Relaxed structures: P63/mmc MoS2(0001) on R-3 MgTiO3(0001)

7 cells of MoS2(0001) on 3 of MgTiO3(0001), with [1-540] along [10-10]; the film is strained by +4.0% and +4.0% in the plane and −1.6% along its normal. The learned potential PET-MAD placed the film on the substrate, for up to three pairs of terminations. DFT then relaxed up to 6 Å on each side of the interface, with the rest of the substrate held and the rest of the film rigid, and the same atoms of each slab alone.

The interface (24 Mg, 28 Mo, 72 O, 56 S and 24 Ti atoms), relaxed in r2SCAN+rVV10:
204
Lattice="0 8.7375 0 -7.5669 -4.3688 0 0 0 56" pbc="T T F"
Mg -5.047 -0.001 7.615
Mg -0.003 -0.001 7.615
Mg -2.525 4.367 7.615
O -5.937 -1.639 7.946
O -3.183 0.048 7.944
O -6.02 1.589 7.944
O -0.976 1.589 7.944
O -3.414 2.729 7.946
O -5.705 4.417 7.944
O -0.661 4.417 7.944
O -3.498 5.957 7.944
O -0.892 7.098 7.946
Ti -2.526 -1.457 8.768
Ti -5.048 2.912 8.768
Ti -0.003 2.912 8.768
Ti -5.048 -2.913 9.277
Ti -2.525 1.456 9.277
Ti -0.003 5.825 9.277
O -6.719 -2.778 10.142
O -4.091 -1.531 10.141
O -6.847 -0.061 10.141
O -1.802 -0.061 10.141
O -4.197 1.591 10.142
O -6.613 2.838 10.141
O -1.569 2.838 10.141
O -4.325 4.308 10.141
O -1.675 5.959 10.142
Mg -5.045 0.001 11.093
Mg -0.001 0.001 11.093
Mg -2.523 4.369 11.093
Mg -2.523 -1.456 11.635
Mg -5.045 2.913 11.635
Mg 0 2.913 11.635
O -5.741 -1.374 12.558
O -3.506 0.084 12.558
O -5.886 1.29 12.558
O -0.842 1.29 12.558
O -3.219 2.995 12.558
O -6.029 4.453 12.558
O -0.984 4.453 12.558
O -3.364 5.659 12.558
O -0.697 7.363 12.558
Ti -5.045 -2.913 13.36
Ti -2.522 1.456 13.36
Ti 0 5.825 13.36
Ti -5.045 0 13.974
Ti 0 0 13.974
Ti -2.522 4.369 13.974
O -6.583 -2.996 14.776
O -4.348 -1.538 14.776
O -6.725 0.166 14.776
O -1.681 0.166 14.776
O -4.061 1.372 14.776
O -6.87 2.83 14.776
O -1.826 2.83 14.776
O -4.203 4.535 14.776
O -1.538 5.741 14.776
Mg -2.522 -1.456 15.672
Mg -5.045 2.913 15.672
Mg 0 2.913 15.672
Mg -5.045 -2.913 16.264
Mg -2.522 1.456 16.264
Mg 0 5.825 16.264
O -6.029 -1.372 17.16
O -3.364 -0.166 17.16
O -5.741 1.538 17.16
O -0.697 1.538 17.16
O -3.506 2.996 17.16
O -5.886 4.203 17.16
O -0.842 4.203 17.16
O -3.219 5.907 17.16
O -0.984 7.365 17.16
Ti -5.045 0 17.962
Ti 0 0 17.962
Ti -2.522 4.369 17.962
Ti -2.522 -1.456 18.576
Ti -5.045 2.913 18.576
Ti 0 2.913 18.576
O -6.87 -2.995 19.378
O -4.203 -1.29 19.378
O -6.583 -0.084 19.378
O -1.538 -0.084 19.378
O -4.348 1.374 19.378
O -6.725 3.078 19.378
O -1.681 3.078 19.378
O -4.061 4.285 19.378
O -1.826 5.743 19.378
Mg -2.524 1.466 20.313
Mg -5.033 5.818 20.311
Mg -0.01 5.822 20.311
Mg -5.048 0.001 20.753
Mg -7.564 -4.364 20.874
Mg -2.521 4.367 20.87
O -0.974 1.549 21.794
O -3.374 2.766 21.788
O -5.739 4.443 21.789
O -0.71 4.43 21.798
O -3.483 5.911 21.777
O -0.844 7.126 21.778
O -5.854 -1.491 21.896
O -3.349 0.057 21.873
O -5.939 1.447 21.885
Ti -5.021 2.941 22.712
Ti -0.035 2.916 22.72
Ti -2.509 7.255 22.687
Ti -7.566 1.462 23.189
Ti -2.529 1.473 23.191
Ti -5.037 5.812 23.192
Mg -5.05 -0.006 23.495
O -6.691 -2.781 23.988
O -4.068 -1.601 23.983
O -6.921 -0.04 24.012
O -1.847 -0.042 23.962
O -4.161 1.638 23.996
O -6.607 2.822 23.979
O -1.557 2.801 24.026
O -4.322 4.314 23.993
O -1.641 6.015 23.991
Mg -0.028 -0.01 24.486
Mg -2.488 4.393 24.505
S -7.337 -1.776 27.014
S -4.115 -1.154 27.014
S -6.255 1.336 27.018
S -3.022 1.957 27.022
S -5.198 4.454 27.03
S -1.953 5.057 27.036
S -0.835 8.214 27.033
Mo -5.545 -2.404 28.543
Mo -4.461 0.71 28.54
Mo -1.214 1.355 28.542
Mo -3.396 3.819 28.549
Mo -0.125 4.452 28.535
Mo -2.315 6.959 28.518
Mo -6.615 3.2 28.553
S -1.944 5.086 30.039
S -0.869 8.2 30.044
S -7.342 -1.777 30.061
S -4.097 -1.162 30.055
S -6.26 1.326 30.063
S -3.022 1.957 30.064
S -5.187 4.458 30.068
S -5.548 -2.396 33.149
S -4.467 0.725 33.149
S -1.224 1.349 33.149
S -6.628 3.221 33.149
S -3.386 3.845 33.149
S -0.143 4.47 33.149
S -2.304 6.966 33.149
Mo -7.35 -1.771 34.67
Mo -4.107 -1.147 34.67
Mo -6.269 1.349 34.67
Mo -3.026 1.973 34.67
Mo -5.188 4.47 34.67
Mo -1.945 5.094 34.67
Mo -0.864 8.214 34.67
S -5.547 -2.396 36.192
S -4.466 0.724 36.192
S -1.223 1.348 36.192
S -6.628 3.221 36.192
S -3.385 3.845 36.192
S -0.142 4.469 36.192
S -2.304 6.965 36.192
S -7.349 -1.772 39.25
S -4.106 -1.148 39.25
S -6.268 1.349 39.25
S -3.025 1.973 39.25
S -5.187 4.469 39.25
S -1.944 5.093 39.25
S -0.863 8.214 39.25
Mo -5.547 -2.396 40.771
Mo -4.466 0.725 40.771
Mo -1.223 1.349 40.771
Mo -6.628 3.221 40.771
Mo -3.385 3.845 40.771
Mo -0.142 4.469 40.771
Mo -2.304 6.966 40.771
S -7.348 -1.772 42.293
S -4.105 -1.148 42.293
S -6.267 1.349 42.293
S -3.024 1.973 42.293
S -5.186 4.469 42.293
S -1.943 5.093 42.293
S -0.862 8.214 42.293
S -5.547 -2.388 45.328
S -4.466 0.732 45.328
S -1.223 1.356 45.328
S -6.628 3.229 45.328
S -3.385 3.853 45.328
S -0.142 4.477 45.328
S -2.304 6.973 45.328
Mo -7.35 -1.765 46.85
Mo -4.107 -1.141 46.85
Mo -6.269 1.355 46.85
Mo -3.026 1.979 46.85
Mo -5.188 4.476 46.85
Mo -1.945 5.1 46.85
Mo -0.864 8.22 46.85
S -5.548 -2.389 48.371
S -4.467 0.731 48.371
S -1.224 1.355 48.371
S -6.629 3.227 48.371
S -3.386 3.852 48.371
S -0.143 4.476 48.371
S -2.305 6.972 48.371

The strained slab of P63/mmc MoS2(0001) alone (28 Mo and 56 S atoms), relaxed in r2SCAN+rVV10:
84
Lattice="0 8.7375 0 -7.5669 -4.3688 0 0 0 34.56" pbc="T T F"
S -7.347 -1.77 6.617
S -4.104 -1.146 6.617
S -6.266 1.351 6.617
S -3.023 1.975 6.617
S -5.185 4.471 6.617
S -1.942 5.096 6.617
S -0.861 8.216 6.617
Mo -5.545 -2.393 8.133
Mo -4.464 0.727 8.133
Mo -1.221 1.351 8.133
Mo -6.626 3.224 8.133
Mo -3.383 3.848 8.133
Mo -0.14 4.472 8.133
Mo -2.302 6.968 8.133
S -7.347 -1.77 9.65
S -4.104 -1.146 9.65
S -6.266 1.351 9.65
S -3.023 1.975 9.65
S -5.185 4.471 9.65
S -1.942 5.095 9.65
S -0.861 8.216 9.65
S -5.545 -2.401 12.708
S -4.464 0.719 12.708
S -1.221 1.343 12.708
S -6.626 3.216 12.708
S -3.383 3.84 12.708
S -0.14 4.464 12.708
S -2.302 6.96 12.708
Mo -7.347 -1.777 14.229
Mo -4.104 -1.153 14.229
Mo -6.266 1.343 14.229
Mo -3.023 1.968 14.229
Mo -5.185 4.464 14.229
Mo -1.942 5.088 14.229
Mo -0.861 8.209 14.229
S -5.544 -2.402 15.751
S -4.463 0.719 15.751
S -1.22 1.343 15.751
S -6.625 3.215 15.751
S -3.382 3.839 15.751
S -0.139 4.463 15.751
S -2.301 6.96 15.751
S -7.347 -1.777 18.809
S -4.104 -1.153 18.809
S -6.266 1.343 18.809
S -3.023 1.967 18.809
S -5.185 4.464 18.809
S -1.942 5.088 18.809
S -0.861 8.208 18.809
Mo -5.544 -2.402 20.33
Mo -4.463 0.719 20.33
Mo -1.22 1.343 20.33
Mo -6.625 3.215 20.33
Mo -3.382 3.839 20.33
Mo -0.139 4.464 20.33
Mo -2.301 6.96 20.33
S -7.346 -1.778 21.852
S -4.103 -1.154 21.852
S -6.265 1.343 21.852
S -3.022 1.967 21.852
S -5.184 4.463 21.852
S -1.941 5.088 21.852
S -0.86 8.208 21.852
S -5.545 -2.394 24.887
S -4.464 0.726 24.887
S -1.221 1.351 24.887
S -6.625 3.223 24.887
S -3.383 3.847 24.887
S -0.14 4.471 24.887
S -2.302 6.968 24.887
Mo -7.347 -1.771 26.409
Mo -4.104 -1.147 26.409
Mo -6.266 1.349 26.409
Mo -3.023 1.974 26.409
Mo -5.185 4.47 26.409
Mo -1.942 5.094 26.409
Mo -0.861 8.215 26.409
S -5.545 -2.395 27.93
S -4.464 0.725 27.93
S -1.221 1.349 27.93
S -6.626 3.222 27.93
S -3.383 3.846 27.93
S -0.14 4.47 27.93
S -2.302 6.967 27.93
